Relaxed point defects in Fe4AlSi3 (P4/mmm)

Each is one defect in a periodic cell, named by the atoms that it adds and removes. Nearby atoms may have rearranged, and its site needn't be the most stable one. Unless it was free, the lattice is the bulk crystal's, which may come from another functional.

One interstitial B atom (Al8BFe32Si24), relaxed in r2SCAN with the lattice free:
65
Lattice="7.7743 0 5.582 7.7743 0 -5.582 0 7.7743 -5.5819" pbc="T T T"
Fe 7.795 5.862 -9.731
Si 5.846 5.844 -8.376
Si 7.772 7.769 -8.341
Si 11.694 7.769 -8.341
Fe 7.79 5.84 -7.026
Fe 9.733 7.744 -6.983
Si 5.86 1.956 -5.584
Al 3.918 3.916 -5.571
Al 7.789 3.9 -5.611
Si 5.846 5.844 -5.592
Si 9.733 5.83 -5.584
Si 1.959 5.857 -5.584
Al 7.773 7.771 -5.571
Al 11.693 7.771 -5.571
Fe 3.919 1.956 -4.157
B 9.733 1.956 -4.205
Fe 1.959 3.917 -4.157
Fe 9.733 7.77 -4.157
Fe 5.864 0.018 -4.149
Fe 9.733 0.041 -4.131
Fe 7.818 1.956 -4.131
Fe 11.648 1.956 -4.131
Fe 5.864 3.894 -4.149
Fe 9.733 3.872 -4.131
Fe 13.602 3.894 -4.149
Fe 7.795 5.825 -4.149
Fe 11.671 5.825 -4.149
Fe 3.897 5.862 -4.149
Si 5.858 1.956 -2.802
Si 3.92 3.918 -2.821
Si 7.772 3.918 -2.76
Si 11.694 3.918 -2.76
Si 5.846 5.843 -2.794
Si 9.733 5.832 -2.802
Si 1.959 5.855 -2.802
Si 7.772 7.769 -2.821
Si 11.694 7.769 -2.821
Si 9.733 1.956 -2.361
Fe 3.934 1.956 -1.494
Fe 1.959 3.932 -1.494
Fe 9.733 7.755 -1.494
Fe 5.842 0.013 -1.444
Fe 7.747 1.956 -1.401
Fe 11.719 1.956 -1.401
Fe 5.842 3.899 -1.444
Fe 9.733 3.943 -1.401
Fe 13.624 3.899 -1.444
Fe 3.902 5.84 -1.444
Fe 7.79 5.847 -1.444
Fe 11.676 5.847 -1.444
Si 1.959 1.956 -0.478
Al 3.903 0.013 -0.029
Si 5.832 1.956 -0.002
Al 3.903 3.9 -0.029
Al 7.773 3.916 0.011
Si 5.846 5.843 -0.01
Si 9.733 1.956 0.086
Fe 5.827 0.018 1.433
Fe 7.773 1.956 1.425
Si 9.733 1.956 2.682
Si 5.834 1.956 2.779
Si 7.772 3.918 2.761
Fe 5.849 0.013 4.138
Fe 7.758 1.956 4.087
Al 7.789 0.013 5.553
